Relaxed structures from a DFT study of interstitial C at the coincidence interface of Al3Sc(111) with Ru(0001)

They can include metastable forms and reference structures, such as a clean host or a free molecule. Learned potentials proposed many of the starting structures, and made any amorphous part.

A periodic cell (Al54CRu52Sc18), relaxed in r2SCAN with the first 25 atoms held:
125
Lattice="8.6688 5.0049 0 -8.6688 5.0049 0 0 0 22.5399" pbc="T T T"
Ru -1.45 5.388 18.533
Ru 0.716 7.213 18.533
Ru -1.947 8.177 18.533
Ru -0.723 2.644 18.589
Ru -3.371 3.463 18.593
Ru 3.981 3.914 18.589
Ru -5.94 4.21 18.589
Ru 1.167 4.574 18.629
Ru 6.015 5.798 18.593
Ru -3.961 6.318 18.629
Ru 3.344 6.512 18.593
Ru 0.113 9.886 18.629
Ru 1.996 1.921 18.665
Al 3.461 2.65 20.705
Al -2.259 2.723 20.696
Al 0.632 2.825 20.705
Al 4.818 5.204 20.696
Al -6.774 5.293 20.705
Al 3.428 7.845 20.696
Al -0.73 5.262 20.84
Al -2.417 7.616 20.84
Al 0.465 7.9 20.84
Sc -3.724 5.145 20.895
Sc 7.648 5.263 20.895
Sc 2.064 5.365 20.895
Al 0.611 1.04 0.629
Al -3.717 3.514 0.647
Sc -0.821 3.518 0.646
Al 2.059 3.532 0.627
Al -5.181 6.041 0.64
Sc 2.067 8.56 0.647
Sc 4.921 3.534 0.652
Al -2.258 6.031 0.662
Al 6.365 6.045 0.675
Al 0.602 6.067 0.673
Al 3.514 6.054 0.658
Al -0.856 8.534 0.668
Al -0.794 1.836 3.008
Sc 2.093 1.836 2.994
Al -5.138 4.338 3.006
Al -2.231 4.331 3.011
Al 0.65 4.336 3.008
Al 3.54 4.335 3.016
Al 6.415 4.333 3.024
Al -3.69 6.844 3.009
Sc -0.799 6.843 3.011
Al 2.091 6.849 3.022
Sc 4.978 6.841 2.999
Al 0.651 9.342 3.008
Al -2.199 2.635 5.343
Al 0.695 2.634 5.364
Al 3.582 2.639 5.377
Al -6.532 5.132 5.369
Sc -3.652 5.139 5.361
Al -0.761 5.134 5.355
Sc 2.128 5.133 5.386
Al 5.025 5.132 5.366
Sc 7.927 5.136 5.376
Al 0.692 7.637 5.37
Al 3.569 7.634 5.359
Al -2.215 7.655 5.364
Al -3.626 3.409 7.653
Sc -0.716 3.445 7.694
Al -5.037 5.908 7.741
Al -2.199 5.946 7.692
Al 0.73 5.922 7.747
Al 3.616 5.905 7.727
Al 6.544 5.932 7.678
Sc 2.155 8.405 7.74
Al -0.718 8.456 7.741
Al 0.72 0.934 7.758
Al 2.186 3.447 7.764
Sc 5.081 3.447 7.763
Al -2.196 4.302 9.909
Sc 5.207 6.645 9.982
Sc -0.758 6.746 10.044
Sc 2.211 1.714 10.072
Al -5.159 4.061 10.107
Al -0.575 1.988 10.197
Al 0.766 4.311 10.228
Al 6.729 4.3 10.243
Al 2.205 6.562 10.183
Al -3.661 6.697 10.224
Al 3.779 4.114 10.257
Al 0.801 9.189 10.262
C -3.487 3.487 11.274
Ru 3.552 2.393 12.344
Ru 0.813 3.025 12.349
Ru -1.779 3.857 12.323
Ru 2.799 5.102 12.308
Ru 0.207 5.777 12.323
Ru -0.526 8.496 12.334
Ru -1.201 1.074 12.363
Ru 5.441 4.33 12.37
Ru -4.542 4.798 12.353
Ru -7.154 5.404 12.362
Ru -2.431 6.625 12.374
Ru 2.119 7.785 12.352
Ru 4.789 6.964 12.488
Ru -0.712 2.667 14.425
Ru 3.93 3.899 14.45
Ru -6.012 4.272 14.438
Ru 1.281 4.601 14.431
Ru -1.369 5.383 14.405
Ru 0.627 7.322 14.428
Ru -2.05 8.139 14.443
Ru -0.003 0.009 14.451
Ru 1.984 1.942 14.456
Ru -3.358 3.524 14.509
Ru 5.968 5.786 14.474
Ru -4.023 6.23 14.461
Ru 3.239 6.563 14.469
Ru -1.098 1.133 16.53
Ru 3.521 2.352 16.524
Ru 0.852 3.059 16.514
Ru -1.792 3.845 16.521
Ru 5.517 4.263 16.518
Ru -4.461 4.693 16.531
Ru 2.809 4.996 16.521
Ru -7.105 5.403 16.523
Ru 0.175 5.757 16.472
Ru -2.461 6.588 16.498
Ru 4.857 6.942 16.511
Ru 2.209 7.718 16.53
Ru -0.436 8.467 16.481

A periodic cell (Al54CRu52Sc18), relaxed in r2SCAN with the first 25 atoms held:
125
Lattice="8.6688 5.0049 0 -8.6688 5.0049 0 0 0 22.5399" pbc="T T T"
Ru -1.45 5.388 18.533
Ru 0.716 7.213 18.533
Ru -1.947 8.177 18.533
Ru -0.723 2.644 18.589
Ru -3.371 3.463 18.593
Ru 3.981 3.914 18.589
Ru -5.94 4.21 18.589
Ru 1.167 4.574 18.629
Ru 6.015 5.798 18.593
Ru -3.961 6.318 18.629
Ru 3.344 6.512 18.593
Ru 0.113 9.886 18.629
Ru 1.996 1.921 18.665
Al 3.461 2.65 20.705
Al -2.259 2.723 20.696
Al 0.632 2.825 20.705
Al 4.818 5.204 20.696
Al -6.774 5.293 20.705
Al 3.428 7.845 20.696
Al -0.73 5.262 20.84
Al -2.417 7.616 20.84
Al 0.465 7.9 20.84
Sc -3.724 5.145 20.895
Sc 7.648 5.263 20.895
Sc 2.064 5.365 20.895
Al 0.536 1.067 0.637
Al 1.98 3.556 0.634
Al -5.252 6.063 0.637
Al -3.797 3.542 0.657
Sc -0.903 3.542 0.651
Sc 4.843 3.562 0.654
Al -2.334 6.058 0.672
Al 0.529 6.089 0.674
Al 3.437 6.082 0.665
Al 6.289 6.069 0.662
Al -0.934 8.555 0.672
Sc 1.987 8.588 0.651
Al -0.923 1.875 3.015
Sc 1.968 1.869 3
Al -5.266 4.375 3.02
Al -2.365 4.377 3.023
Al 0.516 4.375 3.009
Al 3.41 4.373 3.021
Al 6.285 4.377 3.035
Al -3.818 6.885 3.02
Sc -0.932 6.89 3.02
Al 1.958 6.894 3.029
Sc 4.849 6.881 3.003
Al 0.519 9.385 3.02
Al -2.38 2.696 5.335
Al -0.944 5.204 5.35
Al 0.521 2.687 5.351
Al 3.404 2.695 5.386
Al -6.713 5.178 5.386
Sc -3.831 5.188 5.396
Sc 1.933 5.182 5.383
Al 4.829 5.212 5.389
Sc 7.726 5.207 5.408
Al -2.398 7.719 5.389
Al 0.516 7.705 5.377
Al 3.396 7.67 5.382
Al 0.489 1.002 7.742
Al -3.889 3.487 7.732
Sc -0.904 3.56 7.691
Al -2.439 6.012 7.737
Al 0.501 6.012 7.74
Al 3.334 5.953 7.716
Al 1.98 3.511 7.752
Sc 4.86 3.511 7.777
Al -5.278 5.981 7.787
Al 6.276 6.02 7.773
Al -0.941 8.535 7.776
Sc 1.923 8.479 7.764
C -2.511 2.666 8.932
Sc -1.019 6.744 10.042
Sc 1.863 1.827 10.059
Sc 4.628 6.656 10.118
Al -1.041 2.13 10.206
Al -2.668 4.298 10.168
Al 6.465 4.323 10.212
Al 1.802 6.63 10.232
Al -3.897 6.655 10.247
Al 0.439 9.388 10.226
Al 3.578 4.045 10.291
Al -5.592 4.216 10.271
Al 0.465 4.334 10.261
Ru -1.146 1.04 12.341
Ru 3.533 2.354 12.348
Ru -4.316 4.648 12.3
Ru 2.851 5.112 12.35
Ru -7.065 5.361 12.327
Ru 0.266 5.825 12.329
Ru -0.5 8.446 12.333
Ru 0.868 3.04 12.353
Ru -1.689 3.862 12.371
Ru 5.465 4.29 12.414
Ru -2.435 6.584 12.351
Ru 2.307 7.741 12.374
Ru 4.952 6.978 12.526
Ru 1.999 1.921 14.45
Ru -0.657 2.648 14.437
Ru -5.95 4.268 14.44
Ru 1.313 4.593 14.438
Ru -8.621 4.987 14.433
Ru -1.324 5.412 14.429
Ru -4.007 6.199 14.443
Ru 0.691 7.33 14.42
Ru -2.017 8.106 14.436
Ru -3.3 3.521 14.478
Ru 3.95 3.865 14.457
Ru 6.016 5.76 14.491
Ru 3.331 6.558 14.481
Ru -1.064 1.116 16.521
Ru 3.534 2.331 16.528
Ru 0.875 3.053 16.522
Ru -1.768 3.844 16.514
Ru 5.535 4.245 16.523
Ru -4.431 4.68 16.524
Ru 2.831 4.993 16.524
Ru -7.082 5.392 16.524
Ru 0.205 5.761 16.474
Ru -2.454 6.582 16.481
Ru 4.898 6.944 16.516
Ru 2.239 7.715 16.515
Ru -0.41 8.461 16.478

A periodic cell (Al54CRu52Sc18), relaxed in r2SCAN with the first 25 atoms held:
125
Lattice="8.6688 5.0049 0 -8.6688 5.0049 0 0 0 22.5399" pbc="T T T"
Ru -1.45 5.388 18.533
Ru 0.716 7.213 18.533
Ru -1.947 8.177 18.533
Ru -0.723 2.644 18.589
Ru -3.371 3.463 18.593
Ru 3.981 3.914 18.589
Ru -5.94 4.21 18.589
Ru 1.167 4.574 18.629
Ru 6.015 5.798 18.593
Ru -3.961 6.318 18.629
Ru 3.344 6.512 18.593
Ru 0.113 9.886 18.629
Ru 1.996 1.921 18.665
Al 3.461 2.65 20.705
Al -2.259 2.723 20.696
Al 0.632 2.825 20.705
Al 4.818 5.204 20.696
Al -6.774 5.293 20.705
Al 3.428 7.845 20.696
Al -0.73 5.262 20.84
Al -2.417 7.616 20.84
Al 0.465 7.9 20.84
Sc -3.724 5.145 20.895
Sc 7.648 5.263 20.895
Sc 2.064 5.365 20.895
Al 0.551 1.088 0.631
Sc -0.885 3.563 0.648
Al 1.998 3.577 0.631
Sc 4.859 3.58 0.649
Al -5.238 6.084 0.633
Sc 2.004 8.608 0.648
Al -3.78 3.56 0.659
Al -2.318 6.075 0.667
Al 0.546 6.11 0.668
Al 3.454 6.103 0.661
Al 6.304 6.09 0.662
Al -0.917 8.575 0.67
Al -0.897 1.913 3.009
Sc 1.991 1.91 2.995
Al -5.241 4.411 3.013
Al -2.334 4.405 3.019
Al 0.546 4.409 3.009
Al 3.438 4.409 3.015
Al 6.313 4.407 3.022
Al -3.791 6.916 3.009
Sc -0.899 6.916 3.01
Al 1.99 6.924 3.02
Sc 4.88 6.914 3.008
Al 0.546 9.419 3.009
Al -2.349 2.742 5.367
Al 0.543 2.744 5.364
Al 3.438 2.742 5.37
Al -6.685 5.242 5.37
Sc -3.801 5.239 5.373
Al -0.904 5.234 5.353
Sc 1.991 5.238 5.381
Al 4.882 5.243 5.379
Sc 7.769 5.251 5.377
Al 3.426 7.738 5.37
Al -2.356 7.756 5.358
Al 0.555 7.751 5.358
Al 0.518 1.08 7.749
Al -3.831 3.542 7.707
Sc -0.916 3.597 7.715
Al 2.016 3.575 7.733
Sc 4.921 3.566 7.743
Al -5.248 6.045 7.74
Al 0.563 6.047 7.714
Al -2.384 6.064 7.686
Al 6.337 6.096 7.745
Sc 1.969 8.543 7.733
Al -0.891 8.611 7.699
Al 3.446 6.036 7.755
Sc -0.926 6.91 9.924
Sc 1.979 1.918 10.053
Al -2.583 4.485 10.051
Sc 4.877 6.909 10.089
Al -0.881 2.138 10.169
Al -5.491 4.295 10.216
Al 3.669 4.251 10.222
Al 0.519 4.415 10.196
Al 6.545 4.509 10.177
Al 1.96 6.677 10.182
Al -3.832 6.886 10.212
Al 0.54 9.43 10.218
C -1.271 5.285 11.343
Ru -1.162 1.042 12.328
Ru 3.544 2.365 12.333
Ru 0.857 3.022 12.316
Ru -4.363 4.628 12.336
Ru 2.837 5.075 12.348
Ru -7.059 5.364 12.326
Ru 0.335 5.84 12.319
Ru -2.464 6.591 12.331
Ru -0.475 8.478 12.32
Ru -1.82 3.654 12.351
Ru 5.488 4.252 12.379
Ru 2.302 7.748 12.373
Ru 4.876 6.92 12.556
Ru 2.001 1.921 14.45
Ru -0.657 2.64 14.427
Ru 3.956 3.861 14.449
Ru -5.967 4.269 14.447
Ru 1.299 4.577 14.425
Ru -8.628 4.995 14.435
Ru -4.017 6.195 14.432
Ru 0.676 7.333 14.417
Ru -2.006 8.09 14.418
Ru -3.33 3.494 14.489
Ru -1.337 5.369 14.459
Ru 6.016 5.742 14.487
Ru 3.296 6.541 14.496
Ru -1.068 1.116 16.519
Ru 3.536 2.331 16.524
Ru 0.872 3.048 16.537
Ru -1.776 3.822 16.52
Ru 5.537 4.235 16.518
Ru -4.439 4.68 16.54
Ru 2.824 4.979 16.522
Ru -7.088 5.392 16.526
Ru 0.206 5.754 16.476
Ru -2.458 6.581 16.479
Ru 4.886 6.926 16.515
Ru 2.228 7.714 16.519
Ru -0.418 8.459 16.49

A periodic cell (Al54CRu52Sc18), relaxed in r2SCAN with the first 25 atoms held:
125
Lattice="8.6688 5.0049 0 -8.6688 5.0049 0 0 0 22.5399" pbc="T T T"
Ru -1.45 5.388 18.533
Ru 0.716 7.213 18.533
Ru -1.947 8.177 18.533
Ru -0.723 2.644 18.589
Ru -3.371 3.463 18.593
Ru 3.981 3.914 18.589
Ru -5.94 4.21 18.589
Ru 1.167 4.574 18.629
Ru 6.015 5.798 18.593
Ru -3.961 6.318 18.629
Ru 3.344 6.512 18.593
Ru 0.113 9.886 18.629
Ru 1.996 1.921 18.665
Al 3.461 2.65 20.705
Al -2.259 2.723 20.696
Al 0.632 2.825 20.705
Al 4.818 5.204 20.696
Al -6.774 5.293 20.705
Al 3.428 7.845 20.696
Al -0.73 5.262 20.84
Al -2.417 7.616 20.84
Al 0.465 7.9 20.84
Sc -3.724 5.145 20.895
Sc 7.648 5.263 20.895
Sc 2.064 5.365 20.895
Al 0.559 1.068 0.633
Sc -0.874 3.545 0.65
Al 2.007 3.561 0.632
Al -5.229 6.065 0.635
Al -3.768 3.541 0.658
Sc 4.867 3.561 0.652
Al -2.312 6.055 0.672
Al 0.555 6.092 0.673
Al 3.464 6.083 0.665
Al 6.315 6.07 0.669
Al -0.91 8.555 0.67
Sc 2.014 8.588 0.653
Al -0.878 1.88 3.02
Sc 2.006 1.88 2.994
Al -5.218 4.377 3.016
Al -2.315 4.372 3.029
Al 0.56 4.379 3.018
Al 3.457 4.378 3.021
Al 6.325 4.372 3.032
Al -3.781 6.882 3.019
Sc -0.894 6.883 3.015
Al 2.007 6.891 3.021
Sc 4.906 6.884 3.012
Al 0.557 9.384 3.014
Al -6.661 5.19 5.343
Al 0.555 7.688 5.341
Al -2.305 2.693 5.388
Al 0.587 2.699 5.38
Al 3.436 2.694 5.383
Sc -3.78 5.189 5.401
Al -0.886 5.187 5.377
Sc 2.012 5.207 5.391
Al 4.907 5.194 5.388
Sc 7.797 5.196 5.402
Al -2.35 7.702 5.38
Al 3.473 7.68 5.352
Al -3.764 3.494 7.734
Al 2.034 3.561 7.737
Al 0.563 5.974 7.744
Sc 2.002 8.386 7.692
Al -0.894 8.529 7.725
Al 0.558 1.018 7.765
Sc -0.88 3.544 7.759
Sc 4.928 3.51 7.762
Al -5.227 5.995 7.758
Al -2.358 6.01 7.769
Al 3.499 5.965 7.752
Al 6.379 6.04 7.782
C -6.689 5.172 8.923
Sc -0.863 6.911 10.034
Sc 1.998 1.968 10.127
Sc 4.897 6.89 10.083
Al -5.446 4.251 10.214
Al 3.706 4.265 10.235
Al 6.619 4.533 10.184
Al -2.579 4.558 10.171
Al 2.014 6.584 10.192
Al -0.9 2.227 10.265
Al 0.536 4.411 10.254
Al -3.748 6.944 10.277
Al 0.612 9.409 10.275
Ru -4.348 4.669 12.318
Ru 2.813 5.103 12.331
Ru 0.23 5.82 12.323
Ru -2.411 6.524 12.343
Ru 2.247 7.793 12.314
Ru -0.506 8.475 12.33
Ru -1.166 1.058 12.354
Ru 3.545 2.373 12.361
Ru 0.825 3.058 12.372
Ru -1.774 3.794 12.371
Ru 5.477 4.282 12.361
Ru -7.086 5.409 12.391
Ru 4.877 6.945 12.54
Ru 3.951 3.877 14.448
Ru -5.967 4.271 14.442
Ru 1.303 4.606 14.438
Ru -8.64 4.999 14.449
Ru -1.33 5.378 14.424
Ru -4.015 6.199 14.44
Ru 0.67 7.333 14.411
Ru -2.02 8.101 14.42
Ru 1.994 1.939 14.466
Ru -0.677 2.651 14.455
Ru -3.329 3.501 14.48
Ru 5.997 5.756 14.485
Ru 3.29 6.556 14.472
Ru -1.078 1.116 16.525
Ru 3.537 2.338 16.526
Ru 0.868 3.059 16.528
Ru -1.782 3.84 16.518
Ru 5.533 4.241 16.518
Ru -4.44 4.681 16.524
Ru 2.826 4.993 16.522
Ru -7.086 5.395 16.527
Ru 0.195 5.762 16.475
Ru -2.455 6.578 16.476
Ru 4.878 6.935 16.515
Ru 2.223 7.716 16.513
Ru -0.421 8.458 16.476

A periodic cell (Al54CRu52Sc18), relaxed in r2SCAN with the first 25 atoms held:
125
Lattice="8.6688 5.0049 0 -8.6688 5.0049 0 0 0 22.5399" pbc="T T T"
Ru -1.45 5.388 18.533
Ru 0.716 7.213 18.533
Ru -1.947 8.177 18.533
Ru -0.723 2.644 18.589
Ru -3.371 3.463 18.593
Ru 3.981 3.914 18.589
Ru -5.94 4.21 18.589
Ru 1.167 4.574 18.629
Ru 6.015 5.798 18.593
Ru -3.961 6.318 18.629
Ru 3.344 6.512 18.593
Ru 0.113 9.886 18.629
Ru 1.996 1.921 18.665
Al 3.461 2.65 20.705
Al -2.259 2.723 20.696
Al 0.632 2.825 20.705
Al 4.818 5.204 20.696
Al -6.774 5.293 20.705
Al 3.428 7.845 20.696
Al -0.73 5.262 20.84
Al -2.417 7.616 20.84
Al 0.465 7.9 20.84
Sc -3.724 5.145 20.895
Sc 7.648 5.263 20.895
Sc 2.064 5.365 20.895
Al 0.553 1.083 0.636
Sc -0.881 3.56 0.649
Al 2.003 3.573 0.633
Al -5.233 6.079 0.638
Al -3.778 3.554 0.66
Sc 4.864 3.576 0.651
Al -2.317 6.071 0.67
Al 0.55 6.105 0.67
Al 3.454 6.097 0.666
Al 6.306 6.086 0.665
Al -0.914 8.572 0.67
Sc 2.006 8.604 0.652
Al -0.893 1.905 3.01
Sc 2.006 1.9 2.997
Al -5.238 4.402 3.022
Al -2.337 4.399 3.02
Al 0.559 4.402 3.01
Al 3.445 4.4 3.023
Al 6.317 4.403 3.029
Al -3.781 6.91 3.022
Sc -0.894 6.913 3.012
Al 1.99 6.918 3.036
Sc 4.873 6.906 3.011
Al 0.552 9.414 3.018
Al -2.37 2.719 5.346
Al 0.576 2.718 5.341
Al -0.897 5.217 5.323
Al 3.46 2.727 5.388
Al -6.675 5.22 5.383
Sc -3.789 5.225 5.396
Sc 1.989 5.226 5.407
Al 4.884 5.224 5.389
Sc 7.776 5.253 5.391
Al -2.323 7.743 5.381
Al 0.533 7.734 5.389
Al 3.42 7.724 5.397
Sc -0.904 3.506 7.644
Al -3.842 3.559 7.749
Al -2.363 6.063 7.723
Al 6.32 6.08 7.749
Al -0.882 8.645 7.731
Al 0.554 1.057 7.754
Al 2.045 3.579 7.754
Sc 4.935 3.552 7.768
Al -5.225 6.026 7.792
Al 0.57 6.029 7.785
Al 3.461 6.028 7.794
Sc 1.962 8.522 7.767
C -0.943 5.261 8.889
Sc 1.987 1.976 10.06
Sc -0.891 7.037 10.088
Sc 4.921 7.009 10.098
Al -0.86 2.153 10.223
Al -5.473 4.346 10.218
Al 3.706 4.298 10.243
Al 0.461 4.469 10.193
Al -2.438 4.604 10.156
Al 6.555 4.618 10.193
Al 2.024 6.641 10.217
Al -3.829 6.894 10.271
Al 0.55 9.508 10.252
Ru 3.525 2.38 12.344
Ru 0.827 3.054 12.305
Ru -4.347 4.632 12.348
Ru -7.052 5.388 12.341
Ru 0.262 5.831 12.326
Ru -2.424 6.493 12.335
Ru -0.481 8.489 12.348
Ru -1.166 1.054 12.358
Ru -1.79 3.754 12.357
Ru 5.487 4.247 12.372
Ru 2.827 5.095 12.362
Ru 2.271 7.757 12.384
Ru 4.883 6.927 12.556
Ru 1.984 1.937 14.443
Ru -0.661 2.648 14.442
Ru -5.958 4.274 14.445
Ru 1.296 4.583 14.431
Ru -8.627 4.993 14.44
Ru -1.326 5.365 14.411
Ru -4.019 6.198 14.441
Ru 0.669 7.329 14.421
Ru -2.02 8.081 14.418
Ru -3.326 3.489 14.491
Ru 3.955 3.867 14.451
Ru 6.009 5.74 14.49
Ru 3.297 6.553 14.493
Ru -1.07 1.115 16.522
Ru 3.529 2.332 16.524
Ru 0.87 3.053 16.526
Ru -1.774 3.833 16.516
Ru 5.537 4.232 16.52
Ru -4.436 4.679 16.527
Ru 2.823 4.984 16.523
Ru -7.087 5.397 16.527
Ru 0.196 5.753 16.473
Ru -2.452 6.571 16.472
Ru 4.885 6.927 16.518
Ru 2.224 7.719 16.52
Ru -0.423 8.457 16.476

A periodic cell (Al54CRu52Sc18), relaxed in r2SCAN with the first 25 atoms held:
125
Lattice="8.6688 5.0049 0 -8.6688 5.0049 0 0 0 22.5399" pbc="T T T"
Ru -1.45 5.388 18.533
Ru 0.716 7.213 18.533
Ru -1.947 8.177 18.533
Ru -0.723 2.644 18.589
Ru -3.371 3.463 18.593
Ru 3.981 3.914 18.589
Ru -5.94 4.21 18.589
Ru 1.167 4.574 18.629
Ru 6.015 5.798 18.593
Ru -3.961 6.318 18.629
Ru 3.344 6.512 18.593
Ru 0.113 9.886 18.629
Ru 1.996 1.921 18.665
Al 3.461 2.65 20.705
Al -2.259 2.723 20.696
Al 0.632 2.825 20.705
Al 4.818 5.204 20.696
Al -6.774 5.293 20.705
Al 3.428 7.845 20.696
Al -0.73 5.262 20.84
Al -2.417 7.616 20.84
Al 0.465 7.9 20.84
Sc -3.724 5.145 20.895
Sc 7.648 5.263 20.895
Sc 2.064 5.365 20.895
Al 0.542 1.106 0.628
Sc -0.893 3.583 0.648
Al 1.989 3.595 0.63
Sc 4.851 3.601 0.647
Al -5.245 6.102 0.629
Sc 1.995 8.628 0.647
Al -3.788 3.577 0.662
Al -2.328 6.093 0.667
Al 0.539 6.129 0.666
Al 3.447 6.124 0.659
Al 6.296 6.109 0.659
Al -0.926 8.591 0.668
Al -0.913 1.945 3.011
Sc 1.975 1.942 2.984
Al -5.254 4.443 3.008
Al -2.349 4.437 3.018
Al 0.531 4.441 3.007
Al 3.424 4.442 3.009
Al 6.298 4.437 3.02
Al -3.806 6.949 3.005
Sc -0.915 6.946 3.01
Sc 4.867 6.946 3.01
Al 1.976 6.961 3.021
Al 0.528 9.451 3.004
Al -6.706 5.277 5.346
Al -2.368 2.786 5.377
Al 0.521 2.79 5.359
Al 3.418 2.788 5.352
Sc -3.811 5.281 5.366
Al -0.925 5.275 5.362
Sc 1.972 5.291 5.372
Al 4.861 5.287 5.377
Sc 7.743 5.287 5.378
Al -2.374 7.794 5.365
Al 0.526 7.788 5.356
Al 3.416 7.785 5.375
Al 0.483 1.13 7.714
Sc 4.878 3.619 7.743
Sc -0.943 3.652 7.738
Al 1.976 3.656 7.699
Al -5.277 6.107 7.652
Al -2.404 6.118 7.725
Al 0.527 6.103 7.72
Al 6.301 6.159 7.747
Sc 1.921 8.593 7.719
Al -0.934 8.657 7.73
Al -3.849 3.64 7.755
Al 3.425 6.106 7.751
Sc 1.981 1.964 9.937
Sc -0.918 6.97 10.013
Al -5.546 4.224 10.121
Sc 4.857 6.986 10.105
Al -0.889 2.211 10.217
Al 3.608 4.34 10.188
Al 0.518 4.437 10.216
Al -2.507 4.598 10.184
Al 6.515 4.594 10.173
Al 1.934 6.672 10.185
Al -3.776 7.049 10.22
Al 0.475 9.498 10.226
C -5.29 5.863 11.2
Ru -1.152 1.036 12.328
Ru 3.465 2.464 12.314
Ru 0.829 3.045 12.313
Ru -4.337 4.486 12.286
Ru -7.03 5.395 12.29
Ru 0.228 5.815 12.314
Ru -2.394 6.49 12.294
Ru -0.497 8.449 12.327
Ru -1.786 3.74 12.382
Ru 5.488 4.225 12.374
Ru 2.821 5.103 12.353
Ru 2.274 7.717 12.377
Ru 4.896 6.898 12.568
Ru -0.657 2.631 14.445
Ru 1.301 4.582 14.427
Ru -8.63 4.985 14.437
Ru -1.335 5.352 14.408
Ru -4.01 6.171 14.439
Ru 0.671 7.318 14.412
Ru -2.026 8.06 14.41
Ru 1.995 1.928 14.462
Ru -3.307 3.466 14.516
Ru 3.967 3.879 14.475
Ru -5.968 4.255 14.453
Ru 6.028 5.721 14.496
Ru 3.297 6.541 14.497
Ru -1.062 1.108 16.53
Ru 3.539 2.329 16.522
Ru 0.874 3.05 16.53
Ru -1.769 3.834 16.525
Ru 5.546 4.224 16.53
Ru -4.437 4.667 16.526
Ru 2.818 4.984 16.528
Ru -7.09 5.386 16.525
Ru 0.194 5.75 16.466
Ru -2.451 6.561 16.472
Ru 4.886 6.912 16.523
Ru 2.225 7.71 16.521
Ru -0.421 8.45 16.469

A slab (Al54CRu52Sc18), relaxed in r2SCAN with the first 25 atoms held:
125
Lattice="8.6688 5.0049 0 -8.6688 5.0049 0 0 0 33.41" pbc="T T F"
Ru -1.451 5.388 12.631
Ru 0.715 7.212 12.631
Ru -1.948 8.176 12.631
Ru -0.724 2.643 12.686
Ru -3.372 3.462 12.69
Ru 3.98 3.913 12.686
Ru -5.941 4.21 12.686
Ru 1.166 4.573 12.726
Ru 6.014 5.797 12.69
Ru -3.962 6.317 12.726
Ru 3.343 6.512 12.69
Ru 0.112 9.886 12.726
Ru 1.995 1.92 12.762
Al 3.46 2.649 14.802
Al -2.259 2.723 14.794
Al 0.631 2.825 14.802
Al 4.817 5.203 14.794
Al -6.775 5.292 14.802
Al 3.427 7.845 14.794
Al -0.731 5.261 14.937
Al -2.418 7.616 14.937
Al 0.465 7.899 14.937
Sc -3.725 5.145 14.993
Sc 7.647 5.262 14.993
Sc 2.063 5.365 14.993
C 5.998 5.772 5.584
Ru -1.004 1.162 6.436
Ru 5.516 4.125 6.437
Ru 4.81 7.003 6.44
Ru 3.542 2.321 6.496
Ru 0.89 3.061 6.502
Ru -1.76 3.919 6.505
Ru -4.429 4.612 6.498
Ru 2.795 4.979 6.505
Ru -7.122 5.367 6.492
Ru 0.21 5.759 6.507
Ru -2.454 6.538 6.501
Ru 2.22 7.697 6.505
Ru -0.384 8.393 6.5
Ru 1.997 1.907 8.517
Ru -0.675 2.68 8.508
Ru -3.334 3.469 8.518
Ru 3.973 3.859 8.511
Ru -5.987 4.237 8.52
Ru 1.31 4.593 8.531
Ru -1.352 5.384 8.524
Ru 6.007 5.769 8.54
Ru -4.02 6.171 8.521
Ru 3.321 6.522 8.516
Ru 0.677 7.29 8.524
Ru -1.991 8.09 8.498
Ru 0.012 9.985 8.508
Ru -1.083 1.123 10.606
Ru 3.531 2.328 10.615
Ru 0.871 3.043 10.616
Ru -1.799 3.825 10.624
Ru 5.548 4.244 10.601
Ru -4.441 4.655 10.613
Ru 2.845 4.987 10.629
Ru -7.095 5.387 10.614
Ru 0.191 5.744 10.593
Ru -2.463 6.58 10.581
Ru 4.881 6.924 10.588
Ru 2.238 7.689 10.608
Ru -0.421 8.46 10.597
Al 0.55 1.097 17.283
Al -3.78 3.569 17.308
Sc -0.882 3.573 17.296
Al 1.998 3.586 17.282
Sc 4.859 3.59 17.295
Al -5.237 6.095 17.283
Al -2.32 6.084 17.318
Al 0.548 6.118 17.317
Al 3.453 6.114 17.308
Al 6.307 6.1 17.31
Al -0.916 8.583 17.318
Sc 2.002 8.619 17.297
Sc 1.992 1.927 19.65
Al -0.897 1.93 19.671
Al -5.236 4.427 19.672
Al -2.333 4.422 19.681
Al 0.549 4.428 19.668
Al 3.438 4.427 19.671
Al 6.315 4.422 19.681
Al -3.788 6.932 19.669
Sc -0.898 6.931 19.667
Al 1.992 6.945 19.681
Sc 4.881 6.931 19.658
Al 0.545 9.435 19.669
Al -2.343 2.763 22.036
Al 0.546 2.763 22.032
Al 3.435 2.763 22.032
Al -6.679 5.266 22.035
Sc -3.791 5.267 22.04
Al -0.9 5.265 22.039
Sc 1.99 5.266 22.04
Al 4.879 5.266 22.039
Sc 7.769 5.268 22.041
Al -2.344 7.769 22.037
Al 0.546 7.769 22.036
Al 3.435 7.769 22.036
Al 0.518 1.083 24.439
Al -3.791 3.631 24.436
Sc -0.901 3.6 24.374
Al 1.987 3.631 24.435
Sc 4.875 3.6 24.373
Al -5.213 6.089 24.439
Al -2.372 6.088 24.441
Al 0.568 6.089 24.44
Al 3.407 6.089 24.44
Al 6.346 6.088 24.44
Al -0.902 8.637 24.437
Sc 1.987 8.607 24.374
Sc 1.986 1.939 26.722
Sc -0.904 6.944 26.723
Sc 4.875 6.944 26.722
Al -0.904 1.909 26.89
Al -5.214 4.455 26.891
Al -2.373 4.455 26.888
Al 0.565 4.455 26.892
Al 3.405 4.455 26.887
Al 6.343 4.454 26.895
Al -3.793 6.914 26.891
Al 1.986 6.915 26.893
Al 0.516 9.46 26.887
